Relaxed structures from a DFT study of C at the coincidence interface of Rh(111) with Ti-terminated TiN(111)

They can include metastable forms and reference structures, such as a clean host or a free molecule. Learned potentials proposed many of the starting structures, and made any amorphous part.

A periodic cell (CN39Rh96Ti52), relaxed in r2SCAN with the first 42 atoms held:
188
Lattice="10.7495 0 0 -5.3747 9.3093 0 5.3747 -3.1031 22.6404" pbc="T T T"
N -0.007 6.211 18.443
N 8.236 -2.382 18.465
N 11.131 -1.672 18.489
N 14.062 -0.972 18.465
N 6.213 -0.243 18.474
N 9.096 0.505 18.489
N 11.999 1.18 18.489
N 4.157 1.887 18.52
N 7.029 2.67 18.52
N 9.928 3.368 18.465
N 2.043 4.051 18.474
N 4.915 4.766 18.52
N 7.847 5.515 18.474
Ti 10.742 0.004 19.644
Ti 12.8 -2.107 19.669
Ti 4.987 -1.451 19.657
Ti 7.885 -0.723 19.669
Ti 2.906 0.68 19.663
Ti 5.868 1.402 19.665
Ti 8.7 2.19 19.663
Ti 11.541 2.843 19.669
Ti 3.639 3.527 19.665
Ti 6.594 4.395 19.665
Ti 9.505 5.058 19.657
Ti 1.61 5.716 19.657
Ti 4.495 6.453 19.663
Rh 3.951 -0.752 21.787
Rh 6.628 -0.761 21.791
Rh 9.431 -0.79 21.755
Rh 12.085 -0.733 21.755
Rh 8.003 1.464 21.804
Rh 10.709 1.537 21.755
Rh 2.626 1.647 21.804
Rh 9.418 3.81 21.787
Rh 1.387 3.95 21.791
Rh 8.087 6.134 21.791
Rh -0.007 6.211 21.763
Rh 5.473 6.212 21.804
Rh 2.733 6.264 21.787
Rh 5.28 1.582 21.918
Rh 6.732 3.795 21.918
Rh 4.089 3.946 21.918
Rh -0.031 1.545 1.408
Rh 8.061 1.537 1.399
Rh 2.662 1.562 1.4
Rh 5.388 1.557 1.399
Rh -1.392 3.879 1.437
Rh 1.298 3.861 1.432
Rh 4.015 3.867 1.4
Rh 6.702 3.9 1.399
Rh 2.706 6.177 1.438
Rh 5.382 6.226 1.4
Rh -2.695 6.257 1.431
Rh 1.378 8.517 1.431
Rh 4.048 8.522 1.409
Rh -4.035 8.567 1.409
Rh -1.333 8.578 1.437
Rh -0.006 6.212 1.473
Rh 1.332 0.787 3.591
Rh 4.028 0.797 3.603
Rh 6.715 0.781 3.599
Rh 9.397 0.775 3.591
Rh -0.024 3.098 3.602
Rh 2.679 3.105 3.6
Rh 5.368 3.109 3.596
Rh 8.039 3.103 3.604
Rh -1.364 5.438 3.61
Rh 1.341 5.424 3.611
Rh 4.036 5.425 3.604
Rh 6.709 5.44 3.599
Rh -2.695 7.783 3.603
Rh 0.002 7.773 3.61
Rh 2.698 7.754 3.602
Rh 5.375 7.766 3.591
Rh 2.678 0.012 5.787
Rh 5.385 0.018 5.781
Rh 8.075 0.016 5.776
Rh 10.742 0.006 5.792
Rh 1.334 2.311 5.777
Rh 4.027 2.327 5.795
Rh 6.713 2.34 5.794
Rh 9.394 2.329 5.787
Rh -0.016 4.644 5.761
Rh 2.682 4.639 5.781
Rh 5.359 4.659 5.794
Rh 8.035 4.669 5.78
Rh -1.362 7.003 5.76
Rh 1.356 6.99 5.761
Rh 4.031 6.986 5.787
Rh 6.692 7 5.776
Rh 6.763 -0.765 7.937
Rh 4.046 -0.746 7.942
Rh 1.313 3.836 7.938
Rh 9.365 3.893 7.942
Rh -0.008 6.212 7.854
Rh 2.688 6.181 7.942
Rh 8.024 6.255 7.936
Rh 9.409 -0.782 7.995
Rh 12.091 -0.754 7.995
Rh 2.695 1.553 7.993
Rh 5.389 1.57 7.984
Rh 8.048 1.574 7.995
Rh 10.725 1.554 7.995
Rh 4.022 3.859 7.983
Rh 6.688 3.899 7.983
Rh 5.355 6.2 7.994
Rh 1.352 5.357 10.034
Rh -1.427 5.465 10.034
Rh 0.055 7.817 10.034
Rh 9.395 0.745 10.3
Rh 1.306 0.806 10.3
Rh 4.097 0.78 10.265
Rh 6.781 0.767 10.265
Rh -0.111 3.093 10.264
Rh 2.635 3.058 10.264
Rh 5.369 3.11 10.296
Rh 8.022 3.174 10.265
Rh 3.988 5.376 10.264
Rh 6.691 5.505 10.266
Rh 2.748 7.682 10.263
Rh 5.403 7.78 10.3
Rh -2.657 7.864 10.265
C -0.006 6.212 11.136
Ti 4.886 -1.423 12.449
Ti 7.839 -0.666 12.398
Ti 10.74 0.003 12.414
Ti 2.856 0.723 12.394
Ti 5.749 1.455 12.404
Ti 8.686 2.125 12.394
Ti 0.862 2.852 12.397
Ti 3.746 3.604 12.403
Ti 6.609 4.264 12.404
Ti 9.53 4.955 12.448
Ti 1.685 5.789 12.449
Ti 4.558 6.472 12.396
Ti 7.399 7.136 12.399
N 9.487 -1.171 13.573
N 12.387 -0.495 13.573
N 4.525 0.256 13.597
N 7.424 0.983 13.598
N 10.352 1.679 13.573
N 2.5 2.388 13.597
N 5.367 3.107 13.617
N 8.257 3.804 13.598
N 0.441 4.545 13.573
N 3.318 5.262 13.598
N 6.177 5.951 13.598
N -1.674 6.655 13.574
N 1.211 7.431 13.574
Ti 11.143 -1.672 14.796
Ti 3.285 -0.955 14.784
Ti 6.191 -0.22 14.786
Ti 9.09 0.496 14.795
Ti 11.992 1.189 14.796
Ti 4.133 1.906 14.79
Ti 7.024 2.64 14.791
Ti 9.924 3.336 14.784
Ti 2.073 4.057 14.785
Ti 4.944 4.775 14.791
Ti 7.836 5.485 14.787
Ti -0.009 6.21 14.811
Ti 2.891 6.941 14.784
N 12.8 -2.152 16.029
N 4.951 -1.425 16.028
N 7.845 -0.7 16.029
N 10.742 0.004 16.032
N 2.89 0.713 16.039
N 5.783 1.441 16.049
N 8.68 2.16 16.039
N 11.58 2.866 16.029
N 3.716 3.581 16.049
N 6.603 4.301 16.049
N 9.501 5.013 16.027
N 1.651 5.734 16.027
N 4.531 6.45 16.039
Ti 6.604 -1.897 17.282
Ti 9.492 -1.18 17.27
Ti 12.393 -0.487 17.27
Ti 4.548 0.234 17.287
Ti 7.446 0.971 17.289
Ti 10.341 1.681 17.27
Ti 2.478 2.376 17.289
Ti 5.368 3.108 17.318
Ti 8.266 3.835 17.287
Ti 0.415 4.539 17.282
Ti 3.289 5.254 17.288
Ti 6.18 5.976 17.288
Ti 9.083 6.681 17.281

A periodic cell (CN39Rh96Ti52), relaxed in r2SCAN with the first 42 atoms held:
188
Lattice="10.7495 0 0 -5.3747 9.3093 0 5.3747 -3.1031 22.6404" pbc="T T T"
N -0.007 6.211 18.443
N 8.236 -2.382 18.465
N 11.131 -1.672 18.489
N 14.062 -0.972 18.465
N 6.213 -0.243 18.474
N 9.096 0.505 18.489
N 11.999 1.18 18.489
N 4.157 1.887 18.52
N 7.029 2.67 18.52
N 9.928 3.368 18.465
N 2.043 4.051 18.474
N 4.915 4.766 18.52
N 7.847 5.515 18.474
Ti 10.742 0.004 19.644
Ti 12.8 -2.107 19.669
Ti 4.987 -1.451 19.657
Ti 7.885 -0.723 19.669
Ti 2.906 0.68 19.663
Ti 5.868 1.402 19.665
Ti 8.7 2.19 19.663
Ti 11.541 2.843 19.669
Ti 3.639 3.527 19.665
Ti 6.594 4.395 19.665
Ti 9.505 5.058 19.657
Ti 1.61 5.716 19.657
Ti 4.495 6.453 19.663
Rh 3.951 -0.752 21.787
Rh 6.628 -0.761 21.791
Rh 9.431 -0.79 21.755
Rh 12.085 -0.733 21.755
Rh 8.003 1.464 21.804
Rh 10.709 1.537 21.755
Rh 2.626 1.647 21.804
Rh 9.418 3.81 21.787
Rh 1.387 3.95 21.791
Rh 8.087 6.134 21.791
Rh -0.007 6.211 21.763
Rh 5.473 6.212 21.804
Rh 2.733 6.264 21.787
Rh 5.28 1.582 21.918
Rh 6.732 3.795 21.918
Rh 4.089 3.946 21.918
Rh -0.01 1.565 1.417
Rh 2.683 1.582 1.404
Rh 5.408 1.576 1.402
Rh 8.082 1.557 1.406
Rh -1.373 3.898 1.44
Rh 1.316 3.883 1.429
Rh 4.035 3.889 1.399
Rh 6.722 3.92 1.402
Rh 2.727 6.201 1.434
Rh 5.403 6.249 1.402
Rh -2.675 6.278 1.433
Rh 1.399 8.537 1.431
Rh 4.069 8.546 1.416
Rh -4.013 8.588 1.414
Rh -1.312 8.598 1.438
Rh 0.013 6.233 1.472
Rh 1.369 0.821 3.605
Rh 4.06 0.828 3.608
Rh 6.746 0.812 3.603
Rh 9.43 0.808 3.607
Rh 0.012 3.134 3.603
Rh 2.713 3.138 3.597
Rh 5.399 3.142 3.597
Rh 8.073 3.139 3.604
Rh -1.331 5.476 3.612
Rh 1.375 5.461 3.598
Rh 4.072 5.463 3.596
Rh 6.744 5.476 3.604
Rh -2.66 7.816 3.612
Rh 0.032 7.806 3.613
Rh 2.732 7.788 3.606
Rh 5.414 7.8 3.604
Rh 2.725 0.053 5.803
Rh 5.427 0.052 5.789
Rh 8.117 0.054 5.788
Rh 10.791 0.052 5.803
Rh 1.38 2.368 5.79
Rh 4.067 2.372 5.794
Rh 6.758 2.384 5.782
Rh 9.448 2.389 5.784
Rh 0.047 4.715 5.754
Rh 2.723 4.696 5.766
Rh 5.399 4.706 5.788
Rh 8.088 4.721 5.781
Rh -1.309 7.046 5.784
Rh 1.397 7.028 5.763
Rh 4.076 7.032 5.791
Rh 6.747 7.043 5.801
Rh 1.376 3.914 7.944
Rh 6.752 3.96 7.947
Rh 9.444 3.984 7.923
Rh 2.745 6.233 7.949
Rh 0.058 6.292 7.919
Rh 4.111 -0.693 7.98
Rh 6.813 -0.7 7.956
Rh 9.464 -0.723 8.004
Rh 12.147 -0.702 8.008
Rh 2.748 1.607 8.004
Rh 5.438 1.616 7.96
Rh 8.121 1.635 7.954
Rh 10.782 1.62 7.999
Rh 4.074 3.914 7.971
Rh 5.413 6.252 8.001
Rh 8.093 6.295 7.976
Rh 8.216 3.361 10.147
Rh 1.365 5.472 10.089
Rh 6.87 0.775 10.214
Rh 0 3.208 10.22
Rh 5.344 3.199 10.229
Rh 4.043 5.442 10.245
Rh -1.266 5.642 10.168
Rh 2.808 7.737 10.242
Rh 0.157 7.835 10.153
Rh 2.784 -1.39 10.274
Rh 4.131 0.824 10.276
Rh 9.51 0.821 10.288
Rh 1.376 0.869 10.307
Rh 2.669 3.145 10.259
Rh 6.759 5.609 10.279
Rh 5.463 7.848 10.309
C 6.888 2.49 11.189
Ti 4.848 -1.428 12.401
Ti 7.799 -0.697 12.4
Ti 10.722 -0.012 12.417
Ti 2.84 0.707 12.401
Ti 8.63 2.083 12.402
Ti 0.838 2.826 12.404
Ti 3.726 3.588 12.41
Ti 6.6 4.243 12.417
Ti 9.487 4.909 12.393
Ti 1.691 5.762 12.389
Ti 4.561 6.463 12.396
Ti 7.398 7.119 12.403
Ti 5.7 1.433 12.49
N 0.422 4.529 13.528
N 1.189 7.403 13.542
N 9.466 -1.184 13.571
N 12.373 -0.508 13.579
N 4.49 0.207 13.616
N 7.397 0.953 13.623
N 10.327 1.663 13.578
N 2.483 2.378 13.595
N 5.349 3.094 13.632
N 8.239 3.78 13.595
N 3.3 5.254 13.575
N 6.166 5.942 13.601
N 9.058 6.628 13.555
Ti -0.023 6.187 14.747
Ti 11.131 -1.685 14.796
Ti 3.276 -0.975 14.79
Ti 6.17 -0.264 14.79
Ti 9.083 0.476 14.802
Ti 11.975 1.18 14.796
Ti 4.101 1.889 14.812
Ti 7.007 2.622 14.831
Ti 9.917 3.333 14.776
Ti 2.052 4.054 14.771
Ti 4.926 4.77 14.796
Ti 7.827 5.477 14.785
Ti 2.868 6.923 14.773
N 12.788 -2.164 16.031
N 4.941 -1.446 16.021
N 7.835 -0.713 16.027
N 10.733 -0.003 16.033
N 2.878 0.699 16.042
N 8.675 2.152 16.04
N 11.57 2.86 16.025
N 3.704 3.574 16.046
N 9.495 5.005 16.016
N 1.636 5.726 16.014
N 4.519 6.442 16.036
N 5.77 1.427 16.055
N 6.593 4.295 16.052
Ti 6.599 -1.905 17.276
Ti 9.486 -1.187 17.267
Ti 12.389 -0.49 17.269
Ti 4.546 0.233 17.293
Ti 7.441 0.964 17.292
Ti 10.332 1.679 17.268
Ti 2.471 2.375 17.286
Ti 5.363 3.106 17.323
Ti 8.262 3.831 17.29
Ti 0.411 4.537 17.274
Ti 3.286 5.248 17.287
Ti 6.176 5.969 17.288
Ti 9.083 6.675 17.275

A periodic cell (CN39Rh96Ti52), relaxed in r2SCAN with the first 42 atoms held:
188
Lattice="10.7495 0 0 -5.3747 9.3093 0 5.3747 -3.1031 22.6404" pbc="T T T"
N -0.007 6.211 18.443
N 8.236 -2.382 18.465
N 11.131 -1.672 18.489
N 14.062 -0.972 18.465
N 6.213 -0.243 18.474
N 9.096 0.505 18.489
N 11.999 1.18 18.489
N 4.157 1.887 18.52
N 7.029 2.67 18.52
N 9.928 3.368 18.465
N 2.043 4.051 18.474
N 4.915 4.766 18.52
N 7.847 5.515 18.474
Ti 10.742 0.004 19.644
Ti 12.8 -2.107 19.669
Ti 4.987 -1.451 19.657
Ti 7.885 -0.723 19.669
Ti 2.906 0.68 19.663
Ti 5.868 1.402 19.665
Ti 8.7 2.19 19.663
Ti 11.541 2.843 19.669
Ti 3.639 3.527 19.665
Ti 6.594 4.395 19.665
Ti 9.505 5.058 19.657
Ti 1.61 5.716 19.657
Ti 4.495 6.453 19.663
Rh 3.951 -0.752 21.787
Rh 6.628 -0.761 21.791
Rh 9.431 -0.79 21.755
Rh 12.085 -0.733 21.755
Rh 8.003 1.464 21.804
Rh 10.709 1.537 21.755
Rh 2.626 1.647 21.804
Rh 9.418 3.81 21.787
Rh 1.387 3.95 21.791
Rh 8.087 6.134 21.791
Rh -0.007 6.211 21.763
Rh 5.473 6.212 21.804
Rh 2.733 6.264 21.787
Rh 5.28 1.582 21.918
Rh 6.732 3.795 21.918
Rh 4.089 3.946 21.918
Rh -0.07 1.584 1.406
Rh 2.623 1.598 1.396
Rh 5.351 1.591 1.399
Rh 8.025 1.575 1.398
Rh -1.43 3.918 1.43
Rh 1.265 3.899 1.425
Rh 3.982 3.905 1.398
Rh 6.667 3.939 1.398
Rh 2.675 6.215 1.444
Rh -2.732 6.294 1.43
Rh 5.348 6.263 1.406
Rh 1.342 8.549 1.431
Rh -4.074 8.601 1.414
Rh -1.372 8.609 1.435
Rh 4.012 8.56 1.418
Rh -0.041 6.245 1.473
Rh 6.655 0.841 3.589
Rh 9.341 0.837 3.593
Rh 1.269 0.854 3.592
Rh 3.962 0.858 3.591
Rh -0.078 3.164 3.596
Rh 2.617 3.168 3.589
Rh 5.308 3.17 3.593
Rh 7.985 3.167 3.598
Rh -1.421 5.498 3.612
Rh 1.282 5.482 3.612
Rh 3.979 5.484 3.608
Rh 6.653 5.5 3.604
Rh -2.756 7.842 3.607
Rh -0.061 7.829 3.607
Rh 2.637 7.809 3.608
Rh 5.317 7.824 3.609
Rh 2.581 0.1 5.774
Rh 5.293 0.102 5.753
Rh 7.998 0.092 5.762
Rh 10.66 0.088 5.8
Rh 1.254 2.411 5.793
Rh 3.941 2.416 5.784
Rh 6.643 2.425 5.773
Rh 9.332 2.424 5.771
Rh -0.093 4.73 5.772
Rh 2.601 4.723 5.786
Rh 5.284 4.737 5.795
Rh 7.966 4.75 5.789
Rh -1.444 7.079 5.768
Rh 1.262 7.057 5.767
Rh 3.943 7.058 5.796
Rh 6.616 7.077 5.793
Rh 6.642 -0.661 7.875
Rh 3.912 -0.617 7.902
Rh 5.285 1.685 7.934
Rh 7.999 1.675 7.931
Rh -0.122 6.306 7.904
Rh 9.3 -0.696 8.002
Rh 11.976 -0.659 8.003
Rh 2.586 1.675 7.992
Rh 10.634 1.664 8.001
Rh 1.216 3.974 7.974
Rh 3.924 3.976 7.985
Rh 6.606 4.002 7.982
Rh 9.269 4.012 7.976
Rh 2.567 6.28 7.981
Rh 5.25 6.294 7.995
Rh 7.919 6.34 7.961
Rh 6.643 1.035 10.041
Rh -0.199 7.882 9.963
Rh 2.579 -1.316 10.249
Rh 3.942 0.953 10.249
Rh 1.093 5.526 10.189
Rh -1.53 5.65 10.184
Rh 2.537 7.829 10.187
Rh 10.614 -1.41 10.299
Rh 1.197 0.938 10.32
Rh 9.305 0.879 10.299
Rh -0.213 3.231 10.28
Rh 2.494 3.224 10.267
Rh 5.26 3.257 10.291
Rh 7.929 3.316 10.29
Rh 3.827 5.508 10.263
Rh 6.539 5.622 10.282
C 6.382 -0.505 11.132
Ti 4.972 -1.477 12.447
Ti 10.78 -0.022 12.421
Ti 2.875 0.68 12.401
Ti 5.772 1.387 12.403
Ti 8.729 2.112 12.389
Ti 0.88 2.83 12.408
Ti 3.77 3.56 12.395
Ti 6.637 4.235 12.403
Ti 9.565 4.913 12.401
Ti 1.774 5.717 12.407
Ti 4.619 6.434 12.399
Ti 7.459 7.081 12.386
Ti 7.911 -0.69 12.531
N 9.555 -1.218 13.611
N 12.418 -0.533 13.576
N 4.558 0.19 13.578
N 7.445 0.959 13.596
N 10.375 1.658 13.58
N 2.522 2.35 13.584
N 5.398 3.066 13.601
N 8.294 3.787 13.595
N 0.482 4.516 13.561
N 3.366 5.224 13.605
N 6.219 5.924 13.606
N -1.641 6.618 13.573
N 1.267 7.377 13.593
Ti 11.172 -1.697 14.796
Ti 3.313 -0.992 14.78
Ti 6.213 -0.254 14.822
Ti 9.124 0.481 14.809
Ti 12.013 1.168 14.802
Ti 4.156 1.877 14.781
Ti 7.048 2.61 14.789
Ti 9.952 3.323 14.787
Ti 2.102 4.024 14.784
Ti 4.981 4.739 14.787
Ti 7.873 5.463 14.777
Ti 0.024 6.168 14.773
Ti 2.926 6.897 14.801
N 12.824 -2.171 16.034
N 4.966 -1.45 16.025
N 7.867 -0.719 16.041
N 10.764 -0.012 16.04
N 2.909 0.693 16.034
N 5.799 1.426 16.048
N 8.697 2.15 16.04
N 11.597 2.851 16.03
N 3.736 3.558 16.046
N 6.622 4.282 16.048
N 9.521 4.999 16.024
N 1.666 5.714 16.024
N 4.555 6.426 16.044
Ti 6.611 -1.905 17.285
Ti 9.501 -1.187 17.273
Ti 12.405 -0.494 17.273
Ti 4.553 0.23 17.289
Ti 7.454 0.965 17.292
Ti 10.349 1.675 17.27
Ti 2.485 2.367 17.288
Ti 5.374 3.097 17.313
Ti 8.271 3.828 17.288
Ti 0.424 4.534 17.279
Ti 3.299 5.243 17.291
Ti 6.189 5.968 17.289
Ti 9.096 6.673 17.277

A periodic cell (CN39Rh96Ti52), relaxed in r2SCAN with the first 42 atoms held:
188
Lattice="10.7495 0 0 -5.3747 9.3093 0 5.3747 -3.1031 22.6404" pbc="T T T"
N -0.007 6.211 18.443
N 8.236 -2.382 18.465
N 11.131 -1.672 18.489
N 14.062 -0.972 18.465
N 6.213 -0.243 18.474
N 9.096 0.505 18.489
N 11.999 1.18 18.489
N 4.157 1.887 18.52
N 7.029 2.67 18.52
N 9.928 3.368 18.465
N 2.043 4.051 18.474
N 4.915 4.766 18.52
N 7.847 5.515 18.474
Ti 10.742 0.004 19.644
Ti 12.8 -2.107 19.669
Ti 4.987 -1.451 19.657
Ti 7.885 -0.723 19.669
Ti 2.906 0.68 19.663
Ti 5.868 1.402 19.665
Ti 8.7 2.19 19.663
Ti 11.541 2.843 19.669
Ti 3.639 3.527 19.665
Ti 6.594 4.395 19.665
Ti 9.505 5.058 19.657
Ti 1.61 5.716 19.657
Ti 4.495 6.453 19.663
Rh 3.951 -0.752 21.787
Rh 6.628 -0.761 21.791
Rh 9.431 -0.79 21.755
Rh 12.085 -0.733 21.755
Rh 8.003 1.464 21.804
Rh 10.709 1.537 21.755
Rh 2.626 1.647 21.804
Rh 9.418 3.81 21.787
Rh 1.387 3.95 21.791
Rh 8.087 6.134 21.791
Rh -0.007 6.211 21.763
Rh 5.473 6.212 21.804
Rh 2.733 6.264 21.787
Rh 5.28 1.582 21.918
Rh 6.732 3.795 21.918
Rh 4.089 3.946 21.918
Rh 8.064 1.542 1.403
Rh -0.029 1.55 1.415
Rh 2.663 1.567 1.402
Rh 5.39 1.561 1.398
Rh -1.391 3.882 1.434
Rh 1.297 3.867 1.431
Rh 4.016 3.873 1.399
Rh 6.706 3.906 1.398
Rh 2.708 6.184 1.44
Rh 5.385 6.233 1.403
Rh -2.692 6.262 1.427
Rh 1.381 8.52 1.432
Rh 4.05 8.529 1.417
Rh -4.033 8.571 1.415
Rh -1.331 8.581 1.436
Rh -0.003 6.217 1.47
Rh 1.333 0.795 3.6
Rh 4.032 0.798 3.593
Rh 6.722 0.786 3.6
Rh 9.399 0.782 3.606
Rh -0.025 3.11 3.605
Rh 2.677 3.118 3.592
Rh 5.376 3.119 3.587
Rh 8.048 3.113 3.6
Rh -1.359 5.448 3.609
Rh 1.342 5.438 3.612
Rh 4.04 5.438 3.602
Rh 6.716 5.452 3.597
Rh -2.691 7.787 3.605
Rh 0.008 7.776 3.611
Rh 2.701 7.762 3.612
Rh 5.379 7.774 3.605
Rh 4.03 2.338 5.74
Rh 2.692 0.013 5.781
Rh 5.383 0.017 5.777
Rh 8.075 0.023 5.794
Rh 10.747 0.018 5.804
Rh 1.328 2.342 5.776
Rh 9.398 2.346 5.795
Rh 6.723 2.36 5.782
Rh -0.019 4.669 5.771
Rh 2.675 4.655 5.776
Rh 5.374 4.669 5.779
Rh 8.05 4.684 5.78
Rh -1.351 7.003 5.771
Rh 1.354 6.998 5.778
Rh 4.033 6.997 5.796
Rh 6.705 7.009 5.791
Rh 4.066 -0.786 7.948
Rh 2.613 1.523 7.942
Rh 5.449 1.542 7.944
Rh 1.277 3.891 7.944
Rh 4.026 3.943 7.938
Rh -0.002 6.228 7.926
Rh 6.759 -0.755 7.967
Rh 9.412 -0.77 8.005
Rh 12.093 -0.759 8.011
Rh 8.065 1.596 8.009
Rh 10.715 1.576 8.013
Rh 6.736 3.936 7.97
Rh 9.366 3.923 7.977
Rh 2.682 6.195 7.968
Rh 5.369 6.217 8.004
Rh 8.039 6.256 7.969
C 4.008 2.316 9.083
Rh 1.293 5.414 10.121
Rh 0.093 7.764 10.138
Rh -1.352 5.551 10.155
Rh 4.146 0.746 10.327
Rh 1.297 0.805 10.331
Rh 6.839 0.765 10.296
Rh 9.427 0.766 10.305
Rh -0.088 3.135 10.26
Rh 2.596 3.124 10.312
Rh 5.424 3.147 10.331
Rh 8.042 3.207 10.274
Rh 3.995 5.426 10.28
Rh 6.707 5.514 10.282
Rh 2.746 7.699 10.252
Rh 5.416 7.792 10.311
Rh -2.635 7.879 10.261
Ti 4.872 -1.406 12.409
Ti 7.826 -0.674 12.403
Ti 10.737 -0.001 12.425
Ti 2.836 0.72 12.415
Ti 5.756 1.457 12.423
Ti 8.677 2.111 12.394
Ti 0.851 2.849 12.426
Ti 3.751 3.612 12.439
Ti 6.615 4.272 12.445
Ti 9.509 4.919 12.396
Ti 1.718 5.776 12.396
Ti 4.57 6.475 12.402
Ti 7.412 7.125 12.4
N 0.44 4.545 13.545
N -1.671 6.645 13.549
N 1.206 7.422 13.543
N 9.483 -1.175 13.578
N 12.385 -0.501 13.581
N 4.524 0.246 13.597
N 7.422 0.975 13.607
N 10.345 1.674 13.583
N 2.5 2.389 13.606
N 5.37 3.105 13.632
N 8.264 3.799 13.6
N 3.316 5.267 13.597
N 6.182 5.954 13.607
Ti -0.009 6.204 14.748
Ti 11.145 -1.675 14.799
Ti 3.291 -0.964 14.783
Ti 6.187 -0.234 14.78
Ti 9.087 0.494 14.798
Ti 11.991 1.188 14.806
Ti 4.133 1.903 14.796
Ti 7.022 2.635 14.799
Ti 9.922 3.341 14.783
Ti 2.067 4.062 14.783
Ti 4.946 4.776 14.801
Ti 7.847 5.486 14.784
Ti 2.881 6.936 14.778
N 12.802 -2.154 16.031
N 4.951 -1.434 16.019
N 7.843 -0.704 16.03
N 10.74 0.002 16.036
N 2.891 0.707 16.041
N 8.681 2.159 16.042
N 11.579 2.866 16.032
N 9.506 5.015 16.02
N 1.644 5.735 16.018
N 4.528 6.45 16.041
N 5.783 1.436 16.052
N 3.714 3.579 16.052
N 6.605 4.301 16.053
Ti 6.601 -1.9 17.276
Ti 9.49 -1.182 17.27
Ti 12.395 -0.488 17.271
Ti 4.548 0.235 17.29
Ti 7.445 0.968 17.289
Ti 10.34 1.681 17.272
Ti 2.477 2.377 17.289
Ti 5.368 3.107 17.322
Ti 8.265 3.833 17.29
Ti 0.415 4.541 17.276
Ti 3.29 5.253 17.291
Ti 6.181 5.975 17.289
Ti 9.087 6.679 17.276
